Relaxed structures from a DFT study of these cases:
- a single Ir adatom on bare TaC(100)
- a 2-atom Ir cluster on bare TaC(100)
- a 3-atom Ir cluster on bare TaC(100)
- a 4-atom Ir cluster on bare TaC(100)
- a 5-atom Ir cluster on bare TaC(100)
- a 6-atom Ir cluster on bare TaC(100)

They can include metastable forms and reference structures, such as a clean host or a free molecule. Learned potentials proposed many of the starting structures, and made any amorphous part.

A slab (C52Ir2Ta52, net moment 1 μB), relaxed in PBEsol with the first 52 atoms held:
106
Lattice="11.3545 0 0 0 11.3545 0 0 0 25.2" pbc="T T F"
C 0 0 2
Ta 2.184 0.437 2
C 4.367 0.873 2
Ta 6.551 1.31 2
C 8.734 1.747 2
Ta 10.918 2.184 2
C 1.747 2.62 2
Ta 3.93 3.057 2
C 6.114 3.494 2
Ta 8.298 3.93 2
C 10.481 4.367 2
Ta 1.31 4.804 2
C 3.494 5.24 2
Ta 5.677 5.677 2
C 7.861 6.114 2
Ta 10.044 6.551 2
C 0.873 6.987 2
Ta 3.057 7.424 2
C 5.24 7.861 2
Ta 7.424 8.298 2
C 9.608 8.734 2
Ta 0.437 9.171 2
C 2.62 9.608 2
Ta 4.804 10.044 2
C 6.987 10.481 2
Ta 9.171 10.918 2
Ta 0 0 4.227
C 2.184 0.437 4.227
Ta 4.367 0.873 4.227
C 6.551 1.31 4.227
Ta 8.734 1.747 4.227
C 10.918 2.184 4.227
Ta 1.747 2.62 4.227
C 3.93 3.057 4.227
Ta 6.114 3.494 4.227
C 8.298 3.93 4.227
Ta 10.481 4.367 4.227
C 1.31 4.804 4.227
Ta 3.494 5.24 4.227
C 5.677 5.677 4.227
Ta 7.861 6.114 4.227
C 10.044 6.551 4.227
Ta 0.873 6.987 4.227
C 3.057 7.424 4.227
Ta 5.24 7.861 4.227
C 7.424 8.298 4.227
Ta 9.608 8.734 4.227
C 0.437 9.171 4.227
Ta 2.62 9.608 4.227
C 4.804 10.044 4.227
Ta 6.987 10.481 4.227
C 9.171 10.918 4.227
Ta 2.202 0.425 6.407
Ta 6.539 1.291 6.407
Ta 10.919 2.189 6.394
Ta 3.932 3.053 6.384
Ta 8.303 3.93 6.394
Ta 1.304 4.805 6.394
Ta 5.676 5.681 6.384
Ta 10.043 6.545 6.394
Ta 3.069 7.443 6.407
Ta 7.405 8.309 6.407
Ta 0.441 9.173 6.384
Ta 9.167 10.916 6.384
C 0.005 0.002 6.461
C 4.365 0.881 6.48
C 8.732 1.745 6.46
C 1.749 2.618 6.46
C 6.116 3.488 6.461
C 10.481 4.367 6.456
C 3.491 5.246 6.461
C 7.859 6.116 6.46
C 0.876 6.99 6.46
C 5.242 7.853 6.48
C 9.602 8.732 6.461
C 2.612 9.606 6.48
Ta 4.804 10.044 6.467
C 6.995 10.483 6.48
Ta 11.35 0.006 8.523
Ta 8.737 1.753 8.525
Ta 1.741 2.623 8.525
Ta 6.12 3.498 8.523
Ta 10.481 4.367 8.525
Ta 3.488 5.237 8.523
Ta 7.867 6.111 8.525
Ta 0.871 6.981 8.525
Ta 9.612 8.728 8.523
C 4.804 10.044 8.501
Ta 4.361 0.897 8.607
Ta 5.246 7.838 8.607
Ta 2.597 9.602 8.607
Ta 7.011 10.487 8.607
C 2.172 0.447 8.685
C 6.561 1.322 8.685
C 10.922 2.182 8.698
C 3.933 3.053 8.704
C 8.296 3.926 8.698
C 1.311 4.808 8.698
C 5.675 5.681 8.704
C 10.04 6.552 8.698
C 3.047 7.412 8.685
C 7.436 8.287 8.685
C 0.44 9.173 8.704
C 9.167 10.915 8.704
Ir 4.804 10.044 10.437
Ir 4.806 10.044 12.706

A slab (C52Ir3Ta52), relaxed in r2SCAN+rVV10 with the first 52 atoms held:
107
Lattice="11.3545 0 0 0 11.3545 0 0 0 25.2" pbc="T T F"
C 0 0 2
Ta 2.184 0.437 2
C 4.367 0.873 2
Ta 6.551 1.31 2
C 8.734 1.747 2
Ta 10.918 2.184 2
C 1.747 2.62 2
Ta 3.93 3.057 2
C 6.114 3.494 2
Ta 8.298 3.93 2
C 10.481 4.367 2
Ta 1.31 4.804 2
C 3.494 5.24 2
Ta 5.677 5.677 2
C 7.861 6.114 2
Ta 10.044 6.551 2
C 0.873 6.987 2
Ta 3.057 7.424 2
C 5.24 7.861 2
Ta 7.424 8.298 2
C 9.608 8.734 2
Ta 0.437 9.171 2
C 2.62 9.608 2
Ta 4.804 10.044 2
C 6.987 10.481 2
Ta 9.171 10.918 2
Ta 0 0 4.227
C 2.184 0.437 4.227
Ta 4.367 0.873 4.227
C 6.551 1.31 4.227
Ta 8.734 1.747 4.227
C 10.918 2.184 4.227
Ta 1.747 2.62 4.227
C 3.93 3.057 4.227
Ta 6.114 3.494 4.227
C 8.298 3.93 4.227
Ta 10.481 4.367 4.227
C 1.31 4.804 4.227
Ta 3.494 5.24 4.227
C 5.677 5.677 4.227
Ta 7.861 6.114 4.227
C 10.044 6.551 4.227
Ta 0.873 6.987 4.227
C 3.057 7.424 4.227
Ta 5.24 7.861 4.227
C 7.424 8.298 4.227
Ta 9.608 8.734 4.227
C 0.437 9.171 4.227
Ta 2.62 9.608 4.227
C 4.804 10.044 4.227
Ta 6.987 10.481 4.227
C 9.171 10.918 4.227
Ta 2.189 0.447 6.371
Ta 10.921 2.197 6.389
Ta 8.294 3.917 6.39
Ta 5.672 5.667 6.37
Ta 10.066 6.547 6.406
Ta 3.042 7.405 6.389
Ta 7.435 8.312 6.386
Ta 0.425 9.156 6.386
Ta 4.819 10.063 6.389
Ta 9.149 10.921 6.406
C 4.357 0.861 6.506
Ta 6.533 1.318 6.514
C 8.735 1.746 6.486
C 1.738 2.609 6.505
Ta 3.93 3.057 6.514
C 6.123 3.505 6.505
C 10.48 4.367 6.486
Ta 1.327 4.796 6.514
C 3.503 5.253 6.506
C 7.869 6.119 6.473
C 0.874 6.988 6.487
C 5.243 7.866 6.474
C 9.607 8.734 6.468
C 2.618 9.602 6.474
C 6.987 10.481 6.487
C 11.347 11.35 6.473
Ta 7.875 6.146 8.534
Ta 5.253 7.882 8.531
Ta 9.607 8.734 8.544
Ta 2.608 9.587 8.531
Ta 11.34 11.322 8.534
C 6.592 1.281 8.608
Ta 8.786 1.73 8.579
C 3.93 3.057 8.553
Ta 10.429 4.384 8.579
C 1.268 4.833 8.609
Ta 0.845 7.029 8.583
Ta 7.015 10.439 8.583
C 2.167 0.415 8.697
Ta 4.317 0.775 8.679
C 10.912 2.17 8.736
Ta 1.67 2.543 8.674
Ta 6.19 3.571 8.674
C 8.303 3.944 8.736
Ta 3.543 5.338 8.678
C 5.694 5.699 8.697
C 10.04 6.557 8.732
C 3.068 7.437 8.723
C 7.427 8.293 8.731
C 0.433 9.175 8.731
C 4.792 10.031 8.723
C 9.175 10.911 8.732
Ir 6.091 1.608 10.443
Ir 3.932 3.056 10.443
Ir 1.772 4.504 10.443

A slab (C52Ir3Ta52), relaxed in r2SCAN+rVV10 with the first 52 atoms held:
107
Lattice="11.3545 0 0 0 11.3545 0 0 0 25.2" pbc="T T F"
C 0 0 2
Ta 2.184 0.437 2
C 4.367 0.873 2
Ta 6.551 1.31 2
C 8.734 1.747 2
Ta 10.918 2.184 2
C 1.747 2.62 2
Ta 3.93 3.057 2
C 6.114 3.494 2
Ta 8.298 3.93 2
C 10.481 4.367 2
Ta 1.31 4.804 2
C 3.494 5.24 2
Ta 5.677 5.677 2
C 7.861 6.114 2
Ta 10.044 6.551 2
C 0.873 6.987 2
Ta 3.057 7.424 2
C 5.24 7.861 2
Ta 7.424 8.298 2
C 9.608 8.734 2
Ta 0.437 9.171 2
C 2.62 9.608 2
Ta 4.804 10.044 2
C 6.987 10.481 2
Ta 9.171 10.918 2
Ta 0 0 4.227
C 2.184 0.437 4.227
Ta 4.367 0.873 4.227
C 6.551 1.31 4.227
Ta 8.734 1.747 4.227
C 10.918 2.184 4.227
Ta 1.747 2.62 4.227
C 3.93 3.057 4.227
Ta 6.114 3.494 4.227
C 8.298 3.93 4.227
Ta 10.481 4.367 4.227
C 1.31 4.804 4.227
Ta 3.494 5.24 4.227
C 5.677 5.677 4.227
Ta 7.861 6.114 4.227
C 10.044 6.551 4.227
Ta 0.873 6.987 4.227
C 3.057 7.424 4.227
Ta 5.24 7.861 4.227
C 7.424 8.298 4.227
Ta 9.608 8.734 4.227
C 0.437 9.171 4.227
Ta 2.62 9.608 4.227
C 4.804 10.044 4.227
Ta 6.987 10.481 4.227
C 9.171 10.918 4.227
Ta 2.193 0.432 6.386
Ta 10.908 2.204 6.397
Ta 3.941 3.037 6.397
Ta 1.3 4.808 6.386
Ta 5.7 5.674 6.395
Ta 10.033 6.528 6.416
Ta 3.051 7.436 6.394
Ta 7.424 8.297 6.38
Ta 0.443 9.159 6.394
Ta 4.815 10.067 6.416
Ta 9.148 10.921 6.395
C 4.362 0.873 6.508
Ta 6.559 1.325 6.514
C 8.748 1.737 6.503
C 1.747 2.62 6.485
C 6.1 3.504 6.503
Ta 8.289 3.915 6.514
C 10.487 4.367 6.508
C 3.497 5.242 6.476
C 7.861 6.119 6.505
C 0.869 6.984 6.476
C 5.239 7.867 6.485
C 9.609 8.728 6.484
C 2.625 9.611 6.476
C 6.987 10.476 6.505
C 11.351 11.353 6.476
C 6.534 1.286 8.536
Ta 1.747 2.62 8.547
C 8.314 3.955 8.536
Ta 3.471 5.257 8.536
Ta 0.873 6.994 8.548
Ta 5.229 7.86 8.548
Ta 9.619 8.735 8.548
Ta 2.621 9.601 8.548
Ta 0.022 11.337 8.536
Ta 4.347 0.859 8.646
Ta 10.501 4.381 8.646
Ta 7.866 6.14 8.641
Ta 6.983 10.455 8.641
C 2.188 0.439 8.733
Ta 8.807 1.697 8.695
C 10.93 2.162 8.704
C 3.918 3.078 8.704
Ta 6.041 3.544 8.695
C 1.305 4.801 8.733
C 5.656 5.684 8.704
C 10.051 6.558 8.712
C 3.059 7.429 8.722
C 7.424 8.297 8.746
C 0.435 9.166 8.722
C 4.797 10.037 8.712
C 9.192 10.911 8.704
Ir 6.671 1.491 10.448
Ir 8.176 3.749 10.448
Ir 7.423 2.621 12.416

A slab (C52Ir3Ta52), relaxed in RPBE with the first 52 atoms held:
107
Lattice="11.3545 0 0 0 11.3545 0 0 0 25.2" pbc="T T F"
C 0 0 2
Ta 2.184 0.437 2
C 4.367 0.873 2
Ta 6.551 1.31 2
C 8.734 1.747 2
Ta 10.918 2.184 2
C 1.747 2.62 2
Ta 3.93 3.057 2
C 6.114 3.494 2
Ta 8.298 3.93 2
C 10.481 4.367 2
Ta 1.31 4.804 2
C 3.494 5.24 2
Ta 5.677 5.677 2
C 7.861 6.114 2
Ta 10.044 6.551 2
C 0.873 6.987 2
Ta 3.057 7.424 2
C 5.24 7.861 2
Ta 7.424 8.298 2
C 9.608 8.734 2
Ta 0.437 9.171 2
C 2.62 9.608 2
Ta 4.804 10.044 2
C 6.987 10.481 2
Ta 9.171 10.918 2
Ta 0 0 4.227
C 2.184 0.437 4.227
Ta 4.367 0.873 4.227
C 6.551 1.31 4.227
Ta 8.734 1.747 4.227
C 10.918 2.184 4.227
Ta 1.747 2.62 4.227
C 3.93 3.057 4.227
Ta 6.114 3.494 4.227
C 8.298 3.93 4.227
Ta 10.481 4.367 4.227
C 1.31 4.804 4.227
Ta 3.494 5.24 4.227
C 5.677 5.677 4.227
Ta 7.861 6.114 4.227
C 10.044 6.551 4.227
Ta 0.873 6.987 4.227
C 3.057 7.424 4.227
Ta 5.24 7.861 4.227
C 7.424 8.298 4.227
Ta 9.608 8.734 4.227
C 0.437 9.171 4.227
Ta 2.62 9.608 4.227
C 4.804 10.044 4.227
Ta 6.987 10.481 4.227
C 9.171 10.918 4.227
Ta 2.187 0.446 6.401
Ta 10.92 2.195 6.423
Ta 8.295 3.919 6.423
Ta 5.673 5.668 6.401
Ta 10.063 6.549 6.441
Ta 3.044 7.407 6.421
Ta 7.434 8.31 6.418
Ta 0.426 9.159 6.418
Ta 4.816 10.062 6.421
Ta 9.152 10.92 6.441
C 4.358 0.863 6.536
Ta 6.535 1.317 6.544
C 8.734 1.746 6.513
C 1.739 2.611 6.535
Ta 3.93 3.057 6.537
C 6.122 3.503 6.535
C 10.481 4.368 6.513
Ta 1.326 4.797 6.544
C 3.502 5.251 6.536
C 7.868 6.119 6.499
C 0.874 6.987 6.514
C 5.243 7.866 6.5
C 9.608 8.734 6.496
C 2.618 9.602 6.5
C 6.986 10.482 6.514
C 11.347 11.35 6.499
Ta 8.783 1.731 8.635
C 3.93 3.057 8.616
Ta 10.432 4.383 8.635
Ta 7.876 6.144 8.588
Ta 0.849 7.031 8.638
Ta 5.253 7.88 8.584
Ta 9.608 8.734 8.601
Ta 2.608 9.588 8.584
Ta 7.011 10.438 8.639
Ta 11.339 11.324 8.588
Ta 4.319 0.779 8.732
C 6.584 1.285 8.677
Ta 1.674 2.546 8.728
Ta 6.187 3.568 8.728
C 1.277 4.829 8.677
Ta 3.541 5.335 8.732
C 2.165 0.414 8.76
C 10.91 2.171 8.804
C 8.305 3.943 8.804
C 5.696 5.7 8.76
C 10.043 6.556 8.803
C 3.068 7.44 8.791
C 7.428 8.292 8.802
C 0.433 9.177 8.802
C 4.793 10.029 8.791
C 9.172 10.912 8.803
Ir 6.113 1.594 10.548
Ir 3.93 3.057 10.534
Ir 1.747 4.519 10.548

A slab (C52Ir3Ta52), relaxed in PBEsol with the first 52 atoms held:
107
Lattice="11.3545 0 0 0 11.3545 0 0 0 25.2" pbc="T T F"
C 0 0 2
Ta 2.184 0.437 2
C 4.367 0.873 2
Ta 6.551 1.31 2
C 8.734 1.747 2
Ta 10.918 2.184 2
C 1.747 2.62 2
Ta 3.93 3.057 2
C 6.114 3.494 2
Ta 8.298 3.93 2
C 10.481 4.367 2
Ta 1.31 4.804 2
C 3.494 5.24 2
Ta 5.677 5.677 2
C 7.861 6.114 2
Ta 10.044 6.551 2
C 0.873 6.987 2
Ta 3.057 7.424 2
C 5.24 7.861 2
Ta 7.424 8.298 2
C 9.608 8.734 2
Ta 0.437 9.171 2
C 2.62 9.608 2
Ta 4.804 10.044 2
C 6.987 10.481 2
Ta 9.171 10.918 2
Ta 0 0 4.227
C 2.184 0.437 4.227
Ta 4.367 0.873 4.227
C 6.551 1.31 4.227
Ta 8.734 1.747 4.227
C 10.918 2.184 4.227
Ta 1.747 2.62 4.227
C 3.93 3.057 4.227
Ta 6.114 3.494 4.227
C 8.298 3.93 4.227
Ta 10.481 4.367 4.227
C 1.31 4.804 4.227
Ta 3.494 5.24 4.227
C 5.677 5.677 4.227
Ta 7.861 6.114 4.227
C 10.044 6.551 4.227
Ta 0.873 6.987 4.227
C 3.057 7.424 4.227
Ta 5.24 7.861 4.227
C 7.424 8.298 4.227
Ta 9.608 8.734 4.227
C 0.437 9.171 4.227
Ta 2.62 9.608 4.227
C 4.804 10.044 4.227
Ta 6.987 10.481 4.227
C 9.171 10.918 4.227
Ta 2.186 0.446 6.365
Ta 10.919 2.196 6.382
Ta 8.296 3.918 6.383
Ta 5.675 5.668 6.365
Ta 10.064 6.549 6.397
Ta 3.044 7.406 6.381
Ta 7.434 8.312 6.377
Ta 0.427 9.157 6.378
Ta 4.816 10.062 6.381
Ta 9.151 10.919 6.397
C 4.357 0.861 6.486
Ta 6.535 1.317 6.491
C 8.735 1.745 6.468
C 1.737 2.61 6.485
Ta 3.93 3.057 6.482
C 6.123 3.504 6.485
C 10.48 4.369 6.468
Ta 1.326 4.797 6.491
C 3.503 5.252 6.486
C 7.87 6.119 6.456
C 0.874 6.988 6.468
C 5.243 7.866 6.457
C 9.608 8.734 6.454
C 2.618 9.602 6.457
C 6.986 10.48 6.468
C 11.345 11.35 6.456
C 3.93 3.057 8.53
Ta 7.875 6.144 8.512
Ta 5.253 7.88 8.509
Ta 9.608 8.734 8.523
Ta 2.608 9.589 8.509
Ta 11.34 11.324 8.512
Ta 4.315 0.777 8.641
C 6.59 1.281 8.596
Ta 8.782 1.732 8.553
Ta 1.672 2.542 8.637
Ta 6.188 3.572 8.637
Ta 10.433 4.382 8.553
C 1.27 4.833 8.597
Ta 3.546 5.337 8.64
Ta 0.849 7.029 8.556
Ta 7.011 10.439 8.556
C 2.164 0.413 8.673
C 10.911 2.17 8.713
C 8.305 3.944 8.713
C 5.696 5.701 8.673
C 10.044 6.557 8.708
C 3.069 7.439 8.7
C 7.428 8.293 8.706
C 0.432 9.175 8.706
C 4.792 10.03 8.7
C 9.171 10.912 8.708
Ir 6.079 1.618 10.42
Ir 3.931 3.057 10.414
Ir 1.784 4.495 10.42

A slab (C52Ir3Ta52), relaxed in RPBE with the first 52 atoms held:
107
Lattice="11.3545 0 0 0 11.3545 0 0 0 25.2" pbc="T T F"
C 0 0 2
Ta 2.184 0.437 2
C 4.367 0.873 2
Ta 6.551 1.31 2
C 8.734 1.747 2
Ta 10.918 2.184 2
C 1.747 2.62 2
Ta 3.93 3.057 2
C 6.114 3.494 2
Ta 8.298 3.93 2
C 10.481 4.367 2
Ta 1.31 4.804 2
C 3.494 5.24 2
Ta 5.677 5.677 2
C 7.861 6.114 2
Ta 10.044 6.551 2
C 0.873 6.987 2
Ta 3.057 7.424 2
C 5.24 7.861 2
Ta 7.424 8.298 2
C 9.608 8.734 2
Ta 0.437 9.171 2
C 2.62 9.608 2
Ta 4.804 10.044 2
C 6.987 10.481 2
Ta 9.171 10.918 2
Ta 0 0 4.227
C 2.184 0.437 4.227
Ta 4.367 0.873 4.227
C 6.551 1.31 4.227
Ta 8.734 1.747 4.227
C 10.918 2.184 4.227
Ta 1.747 2.62 4.227
C 3.93 3.057 4.227
Ta 6.114 3.494 4.227
C 8.298 3.93 4.227
Ta 10.481 4.367 4.227
C 1.31 4.804 4.227
Ta 3.494 5.24 4.227
C 5.677 5.677 4.227
Ta 7.861 6.114 4.227
C 10.044 6.551 4.227
Ta 0.873 6.987 4.227
C 3.057 7.424 4.227
Ta 5.24 7.861 4.227
C 7.424 8.298 4.227
Ta 9.608 8.734 4.227
C 0.437 9.171 4.227
Ta 2.62 9.608 4.227
C 4.804 10.044 4.227
Ta 6.987 10.481 4.227
C 9.171 10.918 4.227
Ta 2.193 0.432 6.417
Ta 10.908 2.202 6.429
Ta 3.941 3.038 6.429
Ta 1.301 4.809 6.417
Ta 5.699 5.674 6.427
Ta 3.051 7.436 6.427
Ta 7.424 8.297 6.411
Ta 0.443 9.159 6.428
Ta 9.149 10.921 6.427
C 4.362 0.873 6.536
Ta 6.559 1.325 6.548
C 8.746 1.738 6.533
C 1.747 2.62 6.51
C 6.102 3.503 6.533
Ta 8.289 3.916 6.548
C 10.486 4.367 6.536
C 3.496 5.242 6.502
C 7.861 6.118 6.532
Ta 10.035 6.529 6.451
C 0.87 6.984 6.502
C 5.239 7.866 6.51
C 9.609 8.729 6.51
C 2.624 9.611 6.502
Ta 4.813 10.066 6.451
C 6.987 10.477 6.532
C 11.352 11.353 6.502
C 6.535 1.288 8.606
Ta 1.747 2.62 8.6
C 8.313 3.953 8.606
Ta 3.473 5.258 8.59
Ta 0.874 6.994 8.603
Ta 5.229 7.861 8.602
Ta 9.619 8.734 8.602
Ta 2.62 9.602 8.603
Ta 0.021 11.337 8.59
Ta 4.343 0.86 8.7
Ta 10.505 4.381 8.7
Ta 7.866 6.143 8.695
Ta 6.982 10.452 8.695
C 2.185 0.439 8.803
Ta 8.806 1.697 8.752
C 10.932 2.163 8.772
C 3.916 3.077 8.772
Ta 6.042 3.544 8.752
C 1.308 4.801 8.803
C 5.657 5.686 8.773
C 10.051 6.557 8.785
C 3.059 7.429 8.793
C 7.424 8.297 8.815
C 0.435 9.165 8.793
C 4.797 10.038 8.785
C 9.191 10.909 8.773
Ir 6.665 1.482 10.548
Ir 8.183 3.758 10.548
Ir 7.423 2.62 12.552

A slab (C52Ir3Ta52), relaxed in PBEsol with the first 52 atoms held:
107
Lattice="11.3545 0 0 0 11.3545 0 0 0 25.2" pbc="T T F"
C 0 0 2
Ta 2.184 0.437 2
C 4.367 0.873 2
Ta 6.551 1.31 2
C 8.734 1.747 2
Ta 10.918 2.184 2
C 1.747 2.62 2
Ta 3.93 3.057 2
C 6.114 3.494 2
Ta 8.298 3.93 2
C 10.481 4.367 2
Ta 1.31 4.804 2
C 3.494 5.24 2
Ta 5.677 5.677 2
C 7.861 6.114 2
Ta 10.044 6.551 2
C 0.873 6.987 2
Ta 3.057 7.424 2
C 5.24 7.861 2
Ta 7.424 8.298 2
C 9.608 8.734 2
Ta 0.437 9.171 2
C 2.62 9.608 2
Ta 4.804 10.044 2
C 6.987 10.481 2
Ta 9.171 10.918 2
Ta 0 0 4.227
C 2.184 0.437 4.227
Ta 4.367 0.873 4.227
C 6.551 1.31 4.227
Ta 8.734 1.747 4.227
C 10.918 2.184 4.227
Ta 1.747 2.62 4.227
C 3.93 3.057 4.227
Ta 6.114 3.494 4.227
C 8.298 3.93 4.227
Ta 10.481 4.367 4.227
C 1.31 4.804 4.227
Ta 3.494 5.24 4.227
C 5.677 5.677 4.227
Ta 7.861 6.114 4.227
C 10.044 6.551 4.227
Ta 0.873 6.987 4.227
C 3.057 7.424 4.227
Ta 5.24 7.861 4.227
C 7.424 8.298 4.227
Ta 9.608 8.734 4.227
C 0.437 9.171 4.227
Ta 2.62 9.608 4.227
C 4.804 10.044 4.227
Ta 6.987 10.481 4.227
C 9.171 10.918 4.227
Ta 2.193 0.433 6.378
Ta 10.908 2.202 6.389
Ta 3.94 3.038 6.389
Ta 1.3 4.808 6.378
Ta 5.699 5.675 6.387
Ta 10.035 6.529 6.408
Ta 3.05 7.436 6.385
Ta 7.424 8.297 6.373
Ta 0.444 9.159 6.385
Ta 4.814 10.066 6.408
Ta 9.149 10.92 6.387
C 4.362 0.873 6.487
Ta 6.559 1.325 6.493
C 8.747 1.737 6.485
C 1.747 2.62 6.465
C 6.101 3.503 6.485
Ta 8.289 3.915 6.493
C 10.486 4.367 6.487
C 3.497 5.242 6.457
C 7.862 6.118 6.484
C 0.869 6.984 6.459
C 5.239 7.867 6.465
C 9.609 8.727 6.465
C 2.624 9.611 6.459
C 6.987 10.477 6.484
C 11.351 11.353 6.457
C 6.533 1.285 8.525
Ta 1.747 2.62 8.523
C 8.315 3.955 8.525
Ta 3.473 5.257 8.513
Ta 0.872 6.993 8.525
Ta 5.229 7.861 8.525
Ta 9.619 8.734 8.525
Ta 2.621 9.602 8.525
Ta 0.021 11.338 8.513
Ta 4.345 0.861 8.611
Ta 10.503 4.38 8.611
Ta 7.864 6.141 8.607
Ta 6.984 10.454 8.607
C 2.187 0.439 8.707
Ta 8.807 1.696 8.659
C 10.931 2.163 8.685
C 3.917 3.077 8.685
Ta 6.041 3.545 8.659
C 1.307 4.802 8.707
C 5.657 5.686 8.685
C 10.05 6.556 8.695
C 3.058 7.429 8.696
C 7.424 8.297 8.719
C 0.435 9.166 8.696
C 4.798 10.039 8.695
C 9.191 10.909 8.685
Ir 6.676 1.499 10.428
Ir 8.172 3.741 10.428
Ir 7.424 2.62 12.398

A slab (C52Ir4Ta52), relaxed in r2SCAN+rVV10 with the first 52 atoms held:
108
Lattice="11.3545 0 0 0 11.3545 0 0 0 25.2" pbc="T T F"
C 0 0 2
Ta 2.184 0.437 2
C 4.367 0.873 2
Ta 6.551 1.31 2
C 8.734 1.747 2
Ta 10.918 2.184 2
C 1.747 2.62 2
Ta 3.93 3.057 2
C 6.114 3.494 2
Ta 8.298 3.93 2
C 10.481 4.367 2
Ta 1.31 4.804 2
C 3.494 5.24 2
Ta 5.677 5.677 2
C 7.861 6.114 2
Ta 10.044 6.551 2
C 0.873 6.987 2
Ta 3.057 7.424 2
C 5.24 7.861 2
Ta 7.424 8.298 2
C 9.608 8.734 2
Ta 0.437 9.171 2
C 2.62 9.608 2
Ta 4.804 10.044 2
C 6.987 10.481 2
Ta 9.171 10.918 2
Ta 0 0 4.227
C 2.184 0.437 4.227
Ta 4.367 0.873 4.227
C 6.551 1.31 4.227
Ta 8.734 1.747 4.227
C 10.918 2.184 4.227
Ta 1.747 2.62 4.227
C 3.93 3.057 4.227
Ta 6.114 3.494 4.227
C 8.298 3.93 4.227
Ta 10.481 4.367 4.227
C 1.31 4.804 4.227
Ta 3.494 5.24 4.227
C 5.677 5.677 4.227
Ta 7.861 6.114 4.227
C 10.044 6.551 4.227
Ta 0.873 6.987 4.227
C 3.057 7.424 4.227
Ta 5.24 7.861 4.227
C 7.424 8.298 4.227
Ta 9.608 8.734 4.227
C 0.437 9.171 4.227
Ta 2.62 9.608 4.227
C 4.804 10.044 4.227
Ta 6.987 10.481 4.227
C 9.171 10.918 4.227
Ta 2.169 0.444 6.364
Ta 6.565 1.302 6.363
Ta 3.9 3.073 6.384
Ta 8.306 3.933 6.372
Ta 5.669 5.702 6.398
Ta 10.044 6.551 6.391
Ta 3.065 7.399 6.398
Ta 0.428 9.168 6.372
Ta 4.834 10.028 6.384
C 4.367 0.873 6.472
C 8.721 1.758 6.496
Ta 10.918 2.179 6.508
C 1.754 2.608 6.505
C 6.103 3.501 6.475
C 10.467 4.373 6.504
Ta 1.296 4.777 6.512
C 3.491 5.237 6.482
C 7.855 6.121 6.48
C 0.879 6.98 6.48
C 5.244 7.864 6.482
Ta 7.439 8.324 6.512
C 9.621 8.728 6.504
C 2.631 9.6 6.476
C 6.981 10.493 6.505
Ta 9.171 10.922 6.508
C 0.013 11.343 6.496
Ta 4.367 0.873 8.523
C 10.9 2.157 8.545
Ta 6.087 3.504 8.527
Ta 2.647 9.597 8.527
C 9.188 10.944 8.545
Ta 3.528 5.256 8.572
Ta 7.821 6.084 8.563
Ta 0.914 7.017 8.563
Ta 5.206 7.846 8.572
C 2.208 0.419 8.699
C 6.527 1.327 8.699
Ta 8.647 1.812 8.67
Ta 1.825 2.572 8.675
C 3.933 3.048 8.716
C 8.275 3.941 8.712
Ta 10.411 4.43 8.67
C 1.34 4.845 8.653
C 5.675 5.672 8.739
C 10.044 6.551 8.725
C 3.06 7.429 8.739
C 7.394 8.256 8.653
Ta 9.677 8.671 8.67
C 0.459 9.16 8.712
C 4.801 10.053 8.716
Ta 6.909 10.529 8.675
Ta 0.087 11.289 8.67
Ir 10.794 1.982 10.429
Ir 9.295 11.12 10.429
Ir 0.911 4.197 10.465
Ir 7.824 8.904 10.465
